Relaxed crystal structures

NiCu (R-3m), relaxed in r2SCAN:
{"group": "R-3m", "cell": {"a": 2.488, "c": 24.491}, "sites": [["Ni", "6c", 0, 0, 0.1265], ["Cu", "6c", 0, 0, 0.376]]}

Ni2CuAl (P-3m1), relaxed in r2SCAN:
{"group": "P-3m1", "cell": {"a": 5.037, "c": 12.312}, "sites": [["Al", "2d", "1/3", "2/3", 0.082], ["Ni", "6i", 0.8325, 0.1675, 0.0821], ["Al", "2c", 0, 0, 0.2414], ["Ni", "6i", 0.499, 0.501, 0.2478], ["Al", "2d", "2/3", "1/3", 0.4052], ["Cu", "6i", 0.1678, 0.8322, 0.4162]]}

Ni2CuGa (P-3m1), relaxed in r2SCAN:
{"group": "P-3m1", "cell": {"a": 5.054, "c": 12.352}, "sites": [["Ga", "2d", "1/3", "2/3", 0.082], ["Ni", "6i", 0.8324, 0.1676, 0.0819], ["Ga", "2c", 0, 0, 0.2411], ["Ni", "6i", 0.4989, 0.5011, 0.2474], ["Ga", "2d", "2/3", "1/3", 0.4045], ["Cu", "6i", 0.1677, 0.8323, 0.4162]]}

Ni6Cu3InGa2 (P-3m1), relaxed in r2SCAN:
{"group": "P-3m1", "cell": {"a": 5.138, "c": 12.53}, "sites": [["Ga", "2d", "1/3", "2/3", 0.0793], ["Ni", "6i", 0.8325, 0.1675, 0.0801], ["Ga", "2c", 0, 0, 0.2367], ["Ni", "6i", 0.4971, 0.5029, 0.2402], ["In", "2d", "2/3", "1/3", 0.4091], ["Cu", "6i", 0.1654, 0.8346, 0.4091]]}

Ni6Cu3GaSi2 (P-3m1), relaxed in r2SCAN:
{"group": "P-3m1", "cell": {"a": 4.982, "c": 12.226}, "sites": [["Si", "2d", "1/3", "2/3", 0.0823], ["Ni", "6i", 0.8324, 0.1676, 0.0807], ["Si", "2c", 0, 0, 0.2359], ["Ni", "6i", 0.4989, 0.5011, 0.2442], ["Ga", "2d", "2/3", "1/3", 0.4081], ["Cu", "6i", 0.1663, 0.8337, 0.4132]]}

Ni6Cu3Ga2Si (P-3m1), relaxed in r2SCAN:
{"group": "P-3m1", "cell": {"a": 5.026, "c": 12.235}, "sites": [["Si", "2d", "1/3", "2/3", 0.0813], ["Ni", "6i", 0.8309, 0.1691, 0.0793], ["Ga", "2c", 0, 0, 0.24], ["Ni", "6i", 0.4978, 0.5022, 0.2436], ["Ga", "2d", "2/3", "1/3", 0.4032], ["Cu", "6i", 0.1678, 0.8322, 0.4153]]}

Ni2CuGa (I4/mmm), relaxed in r2SCAN:
{"group": "I4/mmm", "cell": {"a": 3.727, "c": 6.516}, "sites": [["Ni", "4d", 0, 0.5, 0.25], ["Cu", "2a", 0, 0, 0], ["Ga", "2b", 0, 0, 0.5]]}

Ni6Cu3Ga2Si (I4/mmm), relaxed in r2SCAN:
{"group": "I4/mmm", "cell": {"a": 3.685, "c": 19.65}, "sites": [["Si", "2a", 0, 0, 0], ["Ga", "4e", 0, 0, 0.3346], ["Cu", "2b", 0, 0, 0.5], ["Cu", "4e", 0, 0, 0.1653], ["Ni", "4d", 0, 0.5, 0.25], ["Ni", "8g", 0, 0.5, 0.0791]]}

Ni6Cu3Ga2Si (P-3m1), relaxed in r2SCAN:
{"group": "P-3m1", "cell": {"a": 3.976, "c": 9.752}, "sites": [["Si", "1a", 0, 0, 0], ["Ni", "2d", "1/3", "2/3", 0.0771], ["Cu", "2d", "2/3", "1/3", 0.1681], ["Ni", "2c", 0, 0, 0.2423], ["Ga", "2d", "1/3", "2/3", 0.3316], ["Ni", "2d", "2/3", "1/3", 0.4178], ["Cu", "1b", 0, 0, 0.5]]}

Ni6Cu3Ga2Si (Immm), relaxed in r2SCAN:
{"group": "Immm", "cell": {"a": 3.715, "b": 6.491, "c": 11.073}, "sites": [["Ni", "4g", 0, 0.2721, 0], ["Ni", "8l", 0, 0.2395, 0.3373], ["Cu", "2b", 0, 0.5, 0.5], ["Cu", "4j", 0.5, 0, 0.3247], ["Ga", "4i", 0, 0, 0.1608], ["Si", "2c", 0.5, 0.5, 0]]}
